Relaxed structures: I41/amd ScVO4(100) on I41/amd LuVO4(100)

1 cell of ScVO4(100) on 1 of LuVO4(100), with [001] along [001]; the film is strained by +2.5% and +1.3% in the plane and −0.9% along its normal. The learned potential PET-MAD placed the film on the substrate, for up to three pairs of terminations. DFT then relaxed up to 6 Å on each side of the interface, with the rest of the substrate held and the rest of the film rigid, and the same atoms of each slab alone.

The interface (12 Lu, 96 O, 12 Sc and 24 V atoms), relaxed in r2SCAN+rVV10:
144
Lattice="6.1948 0 0 0 6.9453 0 0 0 53.76" pbc="T T F"
O 5.841 0.002 6.849
O 5.006 3.467 6.85
O 3.526 1.289 7.982
O 1.124 2.176 7.979
V 6.175 3.471 8.025
O 1.127 4.762 7.977
O 3.53 5.65 7.978
V 4.675 6.943 8.027
Lu 3.127 3.471 8.185
Lu 1.526 6.943 8.185
O 5.135 3.471 9.411
O 5.713 6.94 9.413
O 2.656 3.472 10.306
O 1.995 6.941 10.308
V 3.088 -0.001 11.619
Lu 6.176 0.002 11.588
O 4.177 1.303 11.617
O 0.476 2.168 11.616
V 1.562 3.473 11.617
Lu 4.672 3.473 11.586
O 0.471 4.775 11.617
O 4.173 5.638 11.622
O 2.002 0 12.926
O 2.644 3.473 12.926
O 5.741 0 13.779
O 5.1 3.473 13.779
Lu 1.549 0 15.089
V 4.646 0 15.089
O 3.551 1.31 15.089
O 1.095 2.163 15.089
V 0 3.473 15.089
Lu 3.097 3.473 15.089
O 1.095 4.782 15.089
O 3.551 5.636 15.089
O 5.741 0 16.398
O 5.1 3.473 16.398
O 2.002 0 17.252
O 2.644 3.473 17.252
Lu 0 0 18.561
V 3.097 0 18.561
O 4.192 1.31 18.561
O 0.454 2.163 18.561
V 1.549 3.473 18.561
Lu 4.646 3.473 18.561
O 0.454 4.782 18.561
O 4.192 5.636 18.561
O 2.002 0 19.871
O 2.644 3.473 19.871
O 5.741 0 20.724
O 5.1 3.473 20.724
Lu 1.549 0.001 22.035
V 4.644 0.001 22.027
O 3.548 1.306 22.032
O 1.097 2.169 22.034
V 0.001 3.474 22.028
Lu 3.096 3.474 22.036
O 1.096 4.778 22.033
O 3.548 5.642 22.033
O 5.744 0.002 23.327
O 5.094 3.474 23.327
O 1.998 0.003 24.207
O 2.646 3.476 24.208
V 3.093 0.004 25.513
Lu 6.194 0.004 25.49
O 4.188 1.307 25.494
O 0.454 2.173 25.494
V 1.549 3.477 25.513
Lu 4.643 3.477 25.49
O 0.454 4.78 25.494
O 4.188 5.646 25.495
O 1.997 0.004 26.823
O 2.644 3.477 26.824
O 5.745 0.006 27.634
O 5.09 3.477 27.634
Sc 1.486 0.006 28.89
V 4.613 0.005 28.916
O 3.549 1.335 28.893
O 1.091 2.147 28.893
V 0.027 3.478 28.916
Sc 3.154 3.476 28.89
O 1.088 4.811 28.892
O 3.552 5.618 28.892
O 5.737 0.007 30.211
O 5.097 3.476 30.21
O 1.998 0.004 30.932
O 2.641 3.479 30.933
Sc 0.065 0.003 32.242
V 3.119 0.006 32.232
O 4.176 1.338 32.242
O 0.463 2.145 32.242
V 1.52 3.477 32.233
Sc 4.574 3.48 32.242
O 0.458 4.806 32.241
O 4.181 5.622 32.241
O 1.983 0.002 33.521
O 2.656 3.481 33.521
O 5.754 0.006 34.282
O 5.08 3.478 34.282
Sc 1.513 0.007 35.579
V 4.625 0.006 35.579
O 3.53 1.311 35.579
O 1.103 2.17 35.577
V 0.014 3.479 35.579
Sc 3.127 3.477 35.579
O 1.103 4.788 35.581
O 3.54 5.639 35.58
O 5.753 0.008 36.876
O 5.08 3.474 36.876
O 1.982 0.005 37.637
O 2.656 3.479 37.637
Sc 0.03 0.004 38.934
V 3.111 0.006 38.934
O 4.201 1.316 38.936
O 0.443 2.167 38.935
V 1.528 3.478 38.934
Sc 4.61 3.48 38.934
O 0.432 4.784 38.934
O 4.201 5.642 38.932
O 1.983 0.002 40.231
O 2.656 3.481 40.231
O 5.754 0.006 40.992
O 5.08 3.478 40.992
Sc 1.518 0.007 42.292
V 4.623 0.004 42.276
O 3.552 1.326 42.273
O 1.085 2.154 42.271
V 0.018 3.478 42.276
Sc 3.128 3.477 42.291
O 1.084 4.803 42.276
O 3.558 5.625 42.273
O 5.762 0.005 43.565
O 5.072 3.473 43.564
O 2.006 0.002 44.331
O 2.637 3.476 44.329
Sc 4.482 3.48 45.531
Sc 0.159 6.944 45.53
V 3.112 0.006 45.702
O 0.437 2.143 45.748
V 1.53 3.473 45.698
O 0.424 4.795 45.746
O 4.215 5.627 45.75
O 4.209 1.334 45.753
O 2.745 3.48 46.84
O 1.896 6.943 46.842

The strained slab of I41/amd ScVO4(100) alone (48 O, 12 Sc and 12 V atoms), relaxed in r2SCAN+rVV10:
72
Lattice="6.1948 0 0 0 6.9453 0 0 0 33.6" pbc="T T F"
O 5.834 0.014 7.214
O 4.988 3.484 7.213
O 3.521 1.34 8.32
O 1.105 2.159 8.32
O 1.105 4.814 8.319
O 3.523 5.63 8.32
V 4.622 0.013 8.361
V 0.005 3.486 8.36
Sc 1.372 0.014 8.52
Sc 3.255 3.485 8.52
O 5.718 0.014 9.733
O 5.104 3.486 9.732
O 1.967 0.013 10.491
O 2.66 3.488 10.491
Sc 0.03 0.013 11.768
V 3.107 0.015 11.78
O 4.17 1.343 11.786
O 0.456 2.158 11.786
V 1.518 3.487 11.78
Sc 4.597 3.489 11.768
O 0.452 4.813 11.784
O 4.173 5.633 11.785
O 1.976 0.012 13.065
O 2.649 3.491 13.066
O 5.747 0.016 13.826
O 5.073 3.488 13.827
Sc 1.506 0.017 15.123
V 4.618 0.016 15.124
O 3.523 1.321 15.123
O 1.096 2.179 15.121
V 0.007 3.489 15.124
Sc 3.12 3.487 15.124
O 1.096 4.798 15.126
O 3.533 5.649 15.124
O 5.746 0.018 16.421
O 5.073 3.484 16.42
O 1.975 0.015 17.182
O 2.649 3.489 17.182
Sc 0.022 0.014 18.479
V 3.104 0.016 18.479
O 4.193 1.326 18.481
O 0.436 2.177 18.479
V 1.521 3.488 18.479
Sc 4.603 3.49 18.479
O 0.425 4.794 18.478
O 4.194 5.652 18.477
O 1.976 0.012 19.776
O 2.649 3.491 19.776
O 5.747 0.016 20.537
O 5.073 3.488 20.537
Sc 1.511 0.017 21.837
V 4.616 0.014 21.82
O 3.545 1.336 21.817
O 1.078 2.164 21.816
V 0.011 3.488 21.821
Sc 3.121 3.487 21.835
O 1.076 4.813 21.82
O 3.55 5.635 21.818
O 5.755 0.015 23.11
O 5.065 3.483 23.109
O 1.999 0.012 23.876
O 2.629 3.486 23.874
Sc 0.151 0.008 25.075
Sc 4.475 3.49 25.076
V 3.104 0.016 25.246
V 1.523 3.483 25.242
O 4.201 1.344 25.298
O 0.43 2.153 25.293
O 0.417 4.804 25.291
O 4.208 5.637 25.294
O 1.889 0.008 26.386
O 2.737 3.49 26.385
